Relaxed structures: Pm-3m ErMg(100) on Ia-3d Y3Al5O12(100)

10 cells of ErMg(100) on 1 of Y3Al5O12(100), with [03-1] along [001]; the film is strained by +1.1% and +1.1% in the plane and −1.2% along its normal. The learned potential PET-MAD placed the film on the substrate, for up to three pairs of terminations. DFT then relaxed up to 6 Å on each side of the interface, with the rest of the substrate held and the rest of the film rigid, and the same atoms of each slab alone.

The interface (70 Al, 40 Er, 40 Mg, 168 O and 42 Y atoms), relaxed in r2SCAN+rVV10:
360
Lattice="11.9803 0 0 0 11.9803 0 0 0 50.4" pbc="T T F"
O 3.439 8.163 7.123
Y 3.051 6.218 7.405
O 6.467 0.231 7.664
O 0.71 5.678 7.711
O 5.258 6.114 7.77
Al 8.243 7.058 7.779
O 7.055 8.278 8.044
O 9.736 7.795 8.219
O 8.181 5.45 8.322
O 1.259 9.338 8.305
O 10.672 3.393 8.369
O 4.756 2.677 8.465
O 2.216 1.452 8.618
Al 3.095 9.035 8.603
Al 6.03 1.472 8.733
O 3.797 10.694 8.716
Al 11.917 4.566 8.845
Y 6.052 10.543 8.801
Al 5.759 7.373 8.88
Y 0.175 7.465 8.866
Y 5.931 4.468 8.984
Y 0.064 1.6 9.055
Al 9.174 2.773 9.126
Al 3.051 2.941 9.129
O 7.38 2.679 9.15
O 3.469 4.728 9.244
O 9.759 1.133 9.291
O 2.385 7.197 9.342
Al 9.351 9.175 9.294
O 8.444 10.629 9.329
O 1.111 3.478 9.612
O 4.723 8.543 9.617
Al 0.687 10.15 9.688
O 11.034 9.409 9.818
O 5.476 0.472 10.146
O 11.26 5.708 10.082
Y 3.119 0.079 10.192
O 6.52 6.376 10.187
O 0.582 11.776 10.161
Al 9.02 11.941 10.341
Al 2.938 5.939 10.421
Y 8.964 5.95 10.438
O 9.313 3.623 10.743
O 8.681 8.306 10.744
O 2.216 9.74 10.705
O 3.353 2.392 10.821
O 5.647 4.16 11.318
O 6.375 10.197 11.313
O 11.594 1.82 11.367
O 0.379 7.727 11.401
O 7.821 0.639 11.522
O 1.749 5.366 11.598
O 4.16 6.527 11.566
O 10.181 11.38 11.592
Y 4.468 9.026 11.829
Al 5.993 0 11.877
Al 5.955 6.003 11.922
Al 11.968 5.985 11.929
Al 7.481 8.982 11.928
Al 0 0.039 11.969
Y 1.491 2.988 11.972
Al 4.508 2.977 11.981
Y 7.472 2.958 11.99
Al 10.475 3.022 11.963
Y 10.499 8.947 12.07
Al 1.444 8.953 12.057
O 1.763 0.623 12.341
O 7.78 5.383 12.297
O 10.187 6.591 12.317
O 4.196 11.361 12.262
O 6.319 7.794 12.541
O 5.641 1.784 12.601
O 11.581 4.232 12.562
O 0.322 10.181 12.62
O 9.354 2.389 13.155
O 3.363 3.601 13.155
O 2.627 8.379 13.155
O 8.617 9.591 13.155
Al 2.995 0 13.44
Y 8.985 0 13.44
Y 2.995 5.99 13.44
Al 8.985 5.99 13.44
O 11.374 0.368 13.724
O 5.384 5.622 13.724
O 0.606 6.359 13.724
O 6.596 11.612 13.724
O 1.213 2.627 14.331
O 7.203 3.363 14.331
O 10.768 8.617 14.331
O 4.777 9.354 14.331
O 3.601 1.213 14.569
O 9.591 4.777 14.569
O 8.379 7.203 14.569
O 2.389 10.768 14.569
Al 0 1.498 14.937
Y 5.99 1.498 14.937
Al 2.995 2.995 14.937
Al 8.985 2.995 14.937
Y 0 4.493 14.937
Al 5.99 4.493 14.937
Al 0 7.488 14.937
Y 5.99 7.488 14.937
Al 2.995 8.985 14.937
Al 8.985 8.985 14.937
Y 0 10.483 14.937
Al 5.99 10.483 14.937
O 8.379 1.213 15.306
O 2.389 4.777 15.306
O 3.601 7.203 15.306
O 9.591 10.768 15.306
O 10.768 2.627 15.543
O 4.777 3.363 15.543
O 1.213 8.617 15.543
O 7.203 9.354 15.543
O 0.606 0.368 16.15
O 6.596 5.622 16.15
O 11.374 6.359 16.15
O 5.384 11.612 16.15
Y 2.995 0 16.435
Al 8.985 0 16.435
Al 2.995 5.99 16.435
Y 8.985 5.99 16.435
O 2.627 2.389 16.72
O 8.617 3.601 16.72
O 9.354 8.379 16.72
O 3.363 9.591 16.72
O 6.359 1.782 17.326
O 0.368 4.208 17.326
O 5.622 7.772 17.326
O 11.612 10.198 17.326
O 10.198 0.606 17.564
O 4.208 5.384 17.564
O 1.782 6.596 17.564
O 7.772 11.374 17.564
Al 0 0 17.932
Al 5.99 0 17.932
Al 1.498 2.995 17.932
Y 4.493 2.995 17.932
Al 7.488 2.995 17.932
Y 10.483 2.995 17.932
Al 0 5.99 17.932
Al 5.99 5.99 17.932
Y 1.498 8.985 17.932
Al 4.493 8.985 17.932
Y 7.488 8.985 17.932
Al 10.483 8.985 17.932
O 4.208 0.606 18.301
O 10.198 5.384 18.301
O 7.772 6.596 18.301
O 1.782 11.374 18.301
O 0.368 1.782 18.538
O 6.359 4.208 18.538
O 11.612 7.772 18.538
O 5.622 10.198 18.538
O 8.617 2.389 19.145
O 2.627 3.601 19.145
O 3.363 8.379 19.145
O 9.354 9.591 19.145
Al 2.995 0 19.43
Y 8.985 0 19.43
Y 2.995 5.99 19.43
Al 8.985 5.99 19.43
O 6.596 0.368 19.715
O 0.606 5.622 19.715
O 5.384 6.359 19.715
O 11.374 11.612 19.715
O 4.777 2.627 20.321
O 10.768 3.363 20.321
O 7.203 8.617 20.321
O 1.213 9.354 20.321
O 2.389 1.213 20.559
O 8.379 4.777 20.559
O 9.591 7.203 20.559
O 3.601 10.768 20.559
Y 0 1.498 20.927
Al 5.99 1.498 20.927
Al 2.995 2.995 20.927
Al 8.985 2.995 20.927
Al 0 4.493 20.927
Y 5.99 4.493 20.927
Y 0 7.488 20.927
Al 5.99 7.488 20.927
Al 2.995 8.985 20.927
Al 8.985 8.985 20.927
Al 0 10.483 20.927
Y 5.99 10.483 20.927
O 9.591 1.213 21.296
O 3.601 4.777 21.296
O 2.389 7.203 21.296
O 8.379 10.768 21.296
O 7.203 2.627 21.533
O 1.213 3.363 21.533
O 4.777 8.617 21.533
O 10.768 9.354 21.533
O 5.384 0.368 22.14
O 11.374 5.622 22.14
O 6.596 6.359 22.14
O 0.606 11.612 22.14
Y 2.995 0 22.425
Al 8.985 0 22.425
Al 2.995 5.99 22.425
Y 8.985 5.99 22.425
O 3.363 2.389 22.71
O 9.354 3.601 22.71
O 8.617 8.379 22.71
O 2.627 9.591 22.71
O 11.627 1.78 23.274
O 5.593 4.211 23.325
O 0.37 7.733 23.318
O 6.359 10.183 23.307
O 7.765 0.606 23.541
O 1.8 5.365 23.585
O 4.193 6.574 23.613
O 10.193 11.389 23.573
Y 7.453 2.966 23.845
Al 0.013 0.011 23.924
Y 1.464 2.999 23.891
Al 4.47 2.997 23.938
Al 10.484 2.966 23.875
Al 0.014 5.951 23.93
Al 5.97 5.984 23.942
Al 1.505 8.943 23.881
Y 4.505 8.979 23.905
Al 7.502 8.991 23.926
Y 10.496 8.999 23.892
Al 6.007 11.973 23.917
O 1.812 0.587 24.307
O 7.756 5.407 24.266
O 10.212 6.576 24.289
O 4.226 11.38 24.315
O 0.394 10.182 24.436
O 5.607 1.782 24.515
O 11.562 4.192 24.514
O 6.367 7.773 24.538
O 9.313 2.329 25.019
O 2.602 8.294 25.108
O 8.657 9.614 25.109
O 3.344 3.623 25.175
Al 8.963 6.01 25.389
Al 3.023 0.002 25.508
Y 9.035 0.015 25.549
Y 3.019 5.931 25.627
O 11.407 0.342 25.689
O 6.666 11.637 25.686
O 5.363 5.622 25.807
O 0.652 6.208 25.769
O 7.166 3.452 26.148
O 1.035 2.557 26.197
O 10.909 8.561 26.217
O 4.826 9.392 26.26
O 3.627 1.319 26.501
O 8.42 7.279 26.474
O 2.425 10.66 26.496
Al 8.909 3.031 26.617
O 9.495 4.792 26.558
Al 2.741 2.827 26.737
Y 0.232 10.425 26.732
Y 5.927 1.497 26.847
Al 3.021 8.979 26.753
Al 9.112 9.016 26.834
Al 0.069 7.397 26.902
Y 6.046 7.553 26.903
Al 6.039 10.519 26.893
Y 11.834 4.382 26.963
Al 6.076 4.527 27.019
Al 11.916 1.376 27.097
O 9.754 10.72 27.22
O 10.561 2.57 27.364
O 3.689 7.363 27.392
O 8.237 1.558 27.486
O 7.298 9.437 27.494
O 2.3 4.371 27.576
O 1.266 8.471 27.642
O 5.174 3.32 27.941
O 6.75 5.73 28.129
O 5.481 11.638 28.097
O 11.338 6.405 28.215
Y 9.047 6.255 28.384
O 9.525 8.479 28.587
Al 10.413 11.228 28.845
Er 9.484 1.974 29.281
Er 3.158 7.535 29.479
Er 2.17 3.991 29.711
Er 11.493 8.5 29.692
Er 7.879 9.435 29.661
Er 0.884 0.277 29.884
Er 4.446 11.262 29.873
Er 5.388 2.971 30.056
Er 6.452 6.164 30.229
Er 11.093 5.206 30.398
Mg 7.012 0.387 31.634
Mg 8.244 3.934 31.648
Mg 10.243 11.19 31.627
Mg 5.413 8.717 31.725
Mg 2.118 9.795 31.718
Mg 3.134 1.577 31.812
Mg 11.695 2.573 31.814
Mg 9.149 7.339 31.785
Mg 4.15 5.258 31.933
Mg 1.232 6.491 31.927
Er 11.551 8.733 33.531
Er 0.831 0.228 33.617
Er 5.659 2.792 33.583
Er 7.963 9.865 33.564
Er 4.478 11.178 33.602
Er 9.252 1.568 33.675
Er 1.968 3.885 33.7
Er 10.486 5.088 33.72
Er 6.799 6.315 33.718
Er 3.331 7.635 33.828
Mg 6.834 0.34 35.498
Mg 3.24 1.538 35.498
Mg 11.626 2.736 35.498
Mg 8.032 3.934 35.498
Mg 4.438 5.132 35.498
Mg 0.844 6.33 35.498
Mg 9.23 7.528 35.498
Mg 5.636 8.726 35.498
Mg 2.042 9.924 35.498
Mg 10.428 11.122 35.498
Er 0.844 0.34 37.35
Er 9.23 1.538 37.35
Er 5.636 2.736 37.35
Er 2.042 3.934 37.35
Er 10.428 5.132 37.35
Er 6.834 6.33 37.35
Er 3.24 7.528 37.35
Er 11.626 8.726 37.35
Er 8.032 9.924 37.35
Er 4.438 11.122 37.35
Mg 6.835 0.341 39.223
Mg 3.241 1.539 39.223
Mg 11.627 2.737 39.223
Mg 8.033 3.935 39.223
Mg 4.439 5.133 39.223
Mg 0.845 6.331 39.223
Mg 9.231 7.529 39.223
Mg 5.637 8.727 39.223
Mg 2.043 9.925 39.223
Mg 10.429 11.123 39.223
Er 0.842 0.342 41.137
Er 9.229 1.54 41.137
Er 5.634 2.738 41.137
Er 2.04 3.936 41.137
Er 10.427 5.134 41.137
Er 6.832 6.332 41.137
Er 3.238 7.53 41.137
Er 11.625 8.728 41.137
Er 8.03 9.926 41.137
Er 4.436 11.124 41.137
Mg 6.834 0.343 43.093
Mg 3.24 1.54 43.093
Mg 11.627 2.739 43.093
Mg 8.032 3.937 43.093
Mg 4.438 5.135 43.093
Mg 0.844 6.333 43.093
Mg 9.23 7.531 43.093
Mg 5.636 8.729 43.093
Mg 2.042 9.927 43.093
Mg 10.428 11.125 43.093

The strained slab of Pm-3m ErMg(100) alone (40 Er and 40 Mg atoms), relaxed in r2SCAN+rVV10:
80
Lattice="11.9803 0 0 0 11.9803 0 0 0 26.88" pbc="T T F"
Er 0.86 0.272 6.987
Er 9.246 1.47 6.987
Er 5.652 2.668 6.987
Er 2.058 3.866 6.987
Er 10.444 5.064 6.987
Er 6.85 6.262 6.987
Er 3.256 7.46 6.987
Er 11.642 8.658 6.987
Er 8.048 9.856 6.987
Er 4.454 11.055 6.987
Mg 6.85 0.272 8.753
Mg 3.256 1.47 8.753
Mg 11.642 2.668 8.753
Mg 8.048 3.866 8.753
Mg 4.454 5.064 8.753
Mg 0.86 6.262 8.753
Mg 9.246 7.46 8.753
Mg 5.652 8.658 8.753
Mg 2.058 9.856 8.753
Mg 10.444 11.054 8.753
Er 0.86 0.272 10.594
Er 9.246 1.47 10.594
Er 5.652 2.668 10.594
Er 2.058 3.866 10.594
Er 10.444 5.064 10.594
Er 6.85 6.262 10.594
Er 3.256 7.46 10.594
Er 11.642 8.658 10.594
Er 8.048 9.856 10.594
Er 4.454 11.054 10.594
Mg 6.85 0.272 12.468
Mg 3.256 1.47 12.468
Mg 11.642 2.668 12.468
Mg 8.048 3.866 12.468
Mg 4.454 5.064 12.468
Mg 0.86 6.262 12.468
Mg 9.246 7.46 12.468
Mg 5.652 8.658 12.468
Mg 2.058 9.856 12.468
Mg 10.444 11.054 12.468
Er 0.86 0.272 14.32
Er 9.246 1.47 14.32
Er 5.652 2.668 14.32
Er 2.058 3.866 14.32
Er 10.444 5.064 14.32
Er 6.85 6.262 14.32
Er 3.256 7.46 14.32
Er 11.642 8.658 14.32
Er 8.048 9.856 14.32
Er 4.454 11.054 14.32
Mg 6.851 0.273 16.193
Mg 3.257 1.471 16.193
Mg 11.643 2.669 16.193
Mg 8.049 3.867 16.193
Mg 4.455 5.065 16.193
Mg 0.861 6.263 16.193
Mg 9.247 7.461 16.193
Mg 5.653 8.659 16.193
Mg 2.059 9.857 16.193
Mg 10.445 11.055 16.193
Er 0.858 0.274 18.107
Er 9.244 1.472 18.107
Er 5.65 2.67 18.107
Er 2.056 3.868 18.107
Er 10.442 5.066 18.107
Er 6.848 6.264 18.107
Er 3.254 7.462 18.107
Er 11.64 8.66 18.107
Er 8.046 9.858 18.107
Er 4.452 11.056 18.107
Mg 6.85 0.274 20.063
Mg 3.256 1.472 20.063
Mg 11.642 2.67 20.063
Mg 8.048 3.868 20.063
Mg 4.454 5.066 20.063
Mg 0.86 6.264 20.063
Mg 9.246 7.463 20.063
Mg 5.652 8.661 20.063
Mg 2.058 9.858 20.063
Mg 10.444 11.056 20.063

The interface (70 Al, 40 Er, 40 Mg, 168 O and 42 Y atoms), relaxed in r2SCAN+rVV10:
360
Lattice="11.9803 0 0 0 11.9803 0 0 0 50.4" pbc="T T F"
O 3.439 8.163 7.247
Y 3.051 6.218 7.528
O 6.467 0.231 7.788
O 0.71 5.678 7.834
O 5.258 6.114 7.894
Al 8.243 7.058 7.903
O 7.055 8.278 8.167
O 9.736 7.795 8.343
O 8.181 5.45 8.446
O 1.259 9.338 8.429
O 10.672 3.393 8.493
O 4.756 2.677 8.589
O 2.216 1.452 8.741
Al 3.095 9.035 8.727
O 3.797 10.694 8.84
Al 6.03 1.472 8.857
Y 6.052 10.543 8.925
Al 11.917 4.566 8.969
Al 5.759 7.373 9.004
Y 0.175 7.465 8.99
Y 5.931 4.468 9.107
Y 0.064 1.6 9.179
Al 9.174 2.773 9.25
O 7.38 2.679 9.274
Al 3.051 2.941 9.253
O 9.759 1.133 9.415
O 3.469 4.728 9.368
Al 9.351 9.175 9.418
O 2.385 7.197 9.466
O 8.444 10.629 9.453
O 1.111 3.478 9.736
O 4.723 8.543 9.741
Al 0.687 10.15 9.812
O 11.034 9.409 9.942
O 11.26 5.708 10.206
Y 3.119 0.079 10.316
O 5.476 0.472 10.27
O 6.52 6.376 10.31
O 0.582 11.776 10.285
Al 2.938 5.939 10.545
Al 9.02 11.941 10.465
Y 8.964 5.95 10.562
O 2.216 9.74 10.828
O 3.353 2.392 10.945
O 9.313 3.623 10.867
O 8.681 8.306 10.868
O 5.647 4.16 11.442
O 6.375 10.197 11.436
O 11.594 1.82 11.491
O 0.379 7.727 11.525
O 7.821 0.639 11.646
O 1.749 5.366 11.721
O 4.16 6.527 11.69
O 10.181 11.38 11.716
Al 5.993 0 12.001
Al 5.955 6.003 12.046
Y 4.468 9.026 11.952
Al 0 0.039 12.093
Y 1.491 2.988 12.096
Al 4.508 2.977 12.105
Y 7.472 2.958 12.114
Al 10.475 3.022 12.087
Al 11.968 5.985 12.052
Al 7.481 8.982 12.052
Y 10.499 8.947 12.194
Al 1.444 8.953 12.181
O 7.78 5.383 12.421
O 10.187 6.591 12.441
O 4.196 11.361 12.386
O 1.763 0.623 12.465
O 5.641 1.784 12.725
O 11.581 4.232 12.685
O 6.319 7.794 12.665
O 0.322 10.181 12.744
O 9.354 2.389 13.279
O 3.363 3.601 13.279
O 2.627 8.379 13.279
O 8.617 9.591 13.279
Al 2.995 0 13.563
Y 8.985 0 13.563
Y 2.995 5.99 13.563
Al 8.985 5.99 13.563
O 11.374 0.368 13.848
O 5.384 5.622 13.848
O 0.606 6.359 13.848
O 6.596 11.612 13.848
O 1.213 2.627 14.455
O 7.203 3.363 14.455
O 10.768 8.617 14.455
O 4.777 9.354 14.455
O 3.601 1.213 14.693
O 9.591 4.777 14.693
O 8.379 7.203 14.693
O 2.389 10.768 14.693
Al 0 1.498 15.061
Y 5.99 1.498 15.061
Al 2.995 2.995 15.061
Al 8.985 2.995 15.061
Y 0 4.493 15.061
Al 5.99 4.493 15.061
Al 0 7.488 15.061
Y 5.99 7.488 15.061
Al 2.995 8.985 15.061
Al 8.985 8.985 15.061
Y 0 10.483 15.061
Al 5.99 10.483 15.061
O 8.379 1.213 15.429
O 2.389 4.777 15.429
O 3.601 7.203 15.429
O 9.591 10.768 15.429
O 10.768 2.627 15.667
O 4.777 3.363 15.667
O 1.213 8.617 15.667
O 7.203 9.354 15.667
O 0.606 0.368 16.274
O 6.596 5.622 16.274
O 11.374 6.359 16.274
O 5.384 11.612 16.274
Y 2.995 0 16.558
Al 8.985 0 16.558
Al 2.995 5.99 16.558
Y 8.985 5.99 16.558
O 2.627 2.389 16.843
O 8.617 3.601 16.843
O 9.354 8.379 16.843
O 3.363 9.591 16.843
O 6.359 1.782 17.45
O 0.368 4.208 17.45
O 5.622 7.772 17.45
O 11.612 10.198 17.45
O 10.198 0.606 17.688
O 4.208 5.384 17.688
O 1.782 6.596 17.688
O 7.772 11.374 17.688
Al 0 0 18.056
Al 5.99 0 18.056
Al 1.498 2.995 18.056
Y 4.493 2.995 18.056
Al 7.488 2.995 18.056
Y 10.483 2.995 18.056
Al 0 5.99 18.056
Al 5.99 5.99 18.056
Y 1.498 8.985 18.056
Al 4.493 8.985 18.056
Y 7.488 8.985 18.056
Al 10.483 8.985 18.056
O 4.208 0.606 18.424
O 10.198 5.384 18.424
O 7.772 6.596 18.424
O 1.782 11.374 18.424
O 0.368 1.782 18.662
O 6.359 4.208 18.662
O 11.612 7.772 18.662
O 5.622 10.198 18.662
O 8.617 2.389 19.269
O 2.627 3.601 19.269
O 3.363 8.379 19.269
O 9.354 9.591 19.269
Al 2.995 0 19.554
Y 8.985 0 19.554
Y 2.995 5.99 19.554
Al 8.985 5.99 19.554
O 6.596 0.368 19.838
O 0.606 5.622 19.838
O 5.384 6.359 19.838
O 11.374 11.612 19.838
O 4.777 2.627 20.445
O 10.768 3.363 20.445
O 7.203 8.617 20.445
O 1.213 9.354 20.445
O 2.389 1.213 20.683
O 8.379 4.777 20.683
O 9.591 7.203 20.683
O 3.601 10.768 20.683
Y 0 1.498 21.051
Al 5.99 1.498 21.051
Al 2.995 2.995 21.051
Al 8.985 2.995 21.051
Al 0 4.493 21.051
Y 5.99 4.493 21.051
Y 0 7.488 21.051
Al 5.99 7.488 21.051
Al 2.995 8.985 21.051
Al 8.985 8.985 21.051
Al 0 10.483 21.051
Y 5.99 10.483 21.051
O 9.591 1.213 21.419
O 3.601 4.777 21.419
O 2.389 7.203 21.419
O 8.379 10.768 21.419
O 7.203 2.627 21.657
O 1.213 3.363 21.657
O 4.777 8.617 21.657
O 10.768 9.354 21.657
O 5.384 0.368 22.264
O 11.374 5.622 22.264
O 6.596 6.359 22.264
O 0.606 11.612 22.264
Y 2.995 0 22.549
Al 8.985 0 22.549
Al 2.995 5.99 22.549
Y 8.985 5.99 22.549
O 3.363 2.389 22.834
O 9.354 3.601 22.834
O 8.617 8.379 22.834
O 2.627 9.591 22.834
O 11.631 1.779 23.414
O 5.624 4.205 23.417
O 0.354 7.762 23.426
O 6.357 10.193 23.43
O 7.764 0.603 23.664
O 1.788 5.379 23.701
O 4.201 6.582 23.709
O 10.202 11.377 23.679
Y 1.497 2.992 24.028
Al 4.492 3.008 24.028
Y 7.468 2.968 23.988
Al 10.491 2.972 24
Al 0.02 5.983 24.038
Al 5.965 5.984 24.041
Al 1.492 8.965 24.011
Y 4.496 8.986 24.014
Al 7.498 8.998 24.046
Y 10.488 8.991 24.043
Al 5.983 11.976 24.044
Al 0.021 11.979 24.051
O 1.801 0.586 24.433
O 7.755 5.37 24.408
O 10.203 6.571 24.426
O 4.207 11.396 24.443
O 5.616 1.798 24.641
O 11.58 4.196 24.649
O 0.382 10.181 24.634
O 6.364 7.78 24.653
O 9.333 2.332 25.16
O 3.385 3.678 25.231
O 2.628 8.304 25.183
O 8.64 9.616 25.245
Al 8.964 5.978 25.531
Al 3.001 0.013 25.649
Y 8.995 11.95 25.575
Y 2.994 5.976 25.747
O 11.392 0.345 25.823
O 5.389 5.626 25.849
O 0.622 6.317 25.839
O 6.624 11.637 25.808
O 1.184 2.584 26.349
O 10.822 8.63 26.435
O 4.788 9.418 26.406
O 7.2 3.325 26.458
O 3.621 1.324 26.645
O 8.413 7.269 26.598
O 9.456 4.746 26.712
O 2.396 10.69 26.659
Al 8.979 2.928 26.822
Al 2.95 8.963 26.846
Al 2.996 3.002 26.883
Y 5.872 1.472 26.996
Y 11.932 4.448 26.951
Y 5.999 7.544 26.955
Al 9.056 9.021 27.033
Y 0.154 10.471 26.985
Al 6.015 10.523 27.04
Al 0.02 1.447 27.096
Al 6.041 4.524 27.067
Al 0.017 7.449 27.054
O 9.63 10.778 27.423
O 8.434 1.241 27.492
O 10.682 2.63 27.499
O 3.693 7.382 27.476
O 2.247 4.533 27.571
O 1.258 8.56 27.59
O 7.249 9.395 27.609
O 4.807 3.412 27.711
O 6.72 5.714 28.189
O 11.279 6.289 28.202
O 5.525 11.658 28.259
Y 8.973 6.219 28.483
Al 9.143 0.008 28.674
O 9.417 8.408 28.858
Mg 10.283 2.479 29.491
Mg 3.304 7.324 29.452
Mg 4.084 11.519 29.546
Mg 2.133 4.32 29.631
Mg 7.796 9.453 29.577
Mg 0.882 0.613 29.681
Mg 5.057 3.296 29.765
Mg 11.155 8.78 29.9
Mg 11.289 5.437 30.085
Mg 6.332 6.268 30.101
Er 6.903 0.544 31.323
Er 10.318 11.591 31.547
Er 8.248 4.126 31.681
Er 1.963 10.084 31.683
Er 5.414 8.822 31.78
Er 3.173 1.756 31.865
Er 9.027 7.567 31.865
Er 11.816 3.049 32.008
Er 4.138 5.355 32.035
Er 1.02 6.646 32.122
Mg 7.979 10.186 33.512
Mg 0.779 0.484 33.649
Mg 9.159 1.748 33.595
Mg 5.694 2.923 33.574
Mg 11.482 9.037 33.588
Mg 4.468 11.344 33.565
Mg 10.435 5.371 33.711
Mg 6.733 6.453 33.652
Mg 3.24 7.845 33.817
Mg 2.009 4.129 33.865
Er 6.799 0.561 35.476
Er 3.205 1.76 35.476
Er 11.591 2.958 35.476
Er 7.997 4.156 35.476
Er 4.403 5.354 35.476
Er 0.809 6.552 35.476
Er 9.195 7.75 35.476
Er 5.601 8.948 35.476
Er 2.007 10.146 35.476
Er 10.393 11.344 35.476
Mg 0.809 0.561 37.328
Mg 9.195 1.76 37.328
Mg 5.601 2.958 37.328
Mg 2.007 4.156 37.328
Mg 10.393 5.354 37.328
Mg 6.799 6.552 37.328
Mg 3.205 7.75 37.328
Mg 11.591 8.948 37.328
Mg 7.997 10.146 37.328
Mg 4.403 11.344 37.328
Er 6.794 0.562 39.239
Er 3.2 1.76 39.239
Er 11.586 2.958 39.239
Er 7.992 4.156 39.239
Er 4.398 5.354 39.239
Er 0.804 6.552 39.239
Er 9.19 7.75 39.239
Er 5.596 8.948 39.239
Er 2.002 10.146 39.239
Er 10.388 11.344 39.239
Mg 0.81 0.559 41.139
Mg 9.196 1.757 41.139
Mg 5.602 2.955 41.139
Mg 2.007 4.153 41.139
Mg 10.394 5.352 41.139
Mg 6.8 6.55 41.139
Mg 3.205 7.747 41.139
Mg 11.592 8.945 41.139
Mg 7.998 10.144 41.139
Mg 4.404 11.342 41.139
Er 6.798 0.563 42.977
Er 3.203 1.761 42.977
Er 11.59 2.959 42.977
Er 7.996 4.157 42.977
Er 4.401 5.355 42.977
Er 0.807 6.553 42.977
Er 9.194 7.751 42.977
Er 5.599 8.949 42.977
Er 2.005 10.147 42.977
Er 10.392 11.345 42.977

The strained slab of Pm-3m ErMg(100) alone (40 Er and 40 Mg atoms), relaxed in r2SCAN+rVV10:
80
Lattice="11.9803 0 0 0 11.9803 0 0 0 26.88" pbc="T T F"
Mg 0.827 0.562 6.905
Mg 9.218 1.759 6.905
Mg 5.62 2.957 6.904
Mg 2.03 4.156 6.904
Mg 10.411 5.355 6.905
Mg 6.822 6.552 6.904
Mg 3.226 7.75 6.904
Mg 11.611 8.948 6.904
Mg 8.018 10.146 6.905
Mg 4.424 11.343 6.904
Er 6.819 0.562 8.879
Er 3.225 1.759 8.878
Er 11.612 2.959 8.879
Er 8.017 4.155 8.88
Er 4.424 5.354 8.879
Er 0.83 6.552 8.879
Er 9.216 7.75 8.88
Er 5.621 8.948 8.88
Er 2.028 10.146 8.879
Er 10.413 11.344 8.88
Mg 0.829 0.562 10.733
Mg 9.216 1.76 10.734
Mg 5.621 2.958 10.733
Mg 2.028 4.156 10.733
Mg 10.413 5.354 10.734
Mg 6.82 6.552 10.734
Mg 3.225 7.75 10.733
Mg 11.612 8.948 10.733
Mg 8.017 10.146 10.734
Mg 4.423 11.345 10.733
Er 6.819 0.562 12.568
Er 3.225 1.76 12.568
Er 11.611 2.958 12.568
Er 8.017 4.156 12.568
Er 4.423 5.354 12.568
Er 0.829 6.552 12.568
Er 9.215 7.75 12.568
Er 5.621 8.948 12.568
Er 2.027 10.146 12.568
Er 10.413 11.345 12.568
Mg 0.829 0.562 14.42
Mg 9.215 1.76 14.42
Mg 5.621 2.958 14.42
Mg 2.027 4.156 14.42
Mg 10.413 5.354 14.42
Mg 6.819 6.552 14.42
Mg 3.225 7.75 14.42
Mg 11.611 8.948 14.42
Mg 8.017 10.146 14.42
Mg 4.423 11.345 14.42
Er 6.814 0.562 16.331
Er 3.22 1.76 16.331
Er 11.607 2.958 16.331
Er 8.012 4.157 16.331
Er 4.418 5.354 16.331
Er 0.824 6.553 16.331
Er 9.21 7.751 16.331
Er 5.616 8.949 16.331
Er 2.022 10.147 16.331
Er 10.409 11.345 16.331
Mg 0.83 0.56 18.23
Mg 9.216 1.758 18.23
Mg 5.622 2.956 18.23
Mg 2.028 4.154 18.23
Mg 10.414 5.352 18.23
Mg 6.82 6.55 18.23
Mg 3.226 7.748 18.23
Mg 11.612 8.946 18.23
Mg 8.018 10.144 18.23
Mg 4.424 11.342 18.23
Er 6.818 0.563 20.069
Er 3.224 1.761 20.069
Er 11.61 2.959 20.069
Er 8.016 4.157 20.069
Er 4.422 5.356 20.069
Er 0.828 6.553 20.069
Er 9.214 7.752 20.069
Er 5.62 8.95 20.069
Er 2.026 10.148 20.069
Er 10.412 11.346 20.069
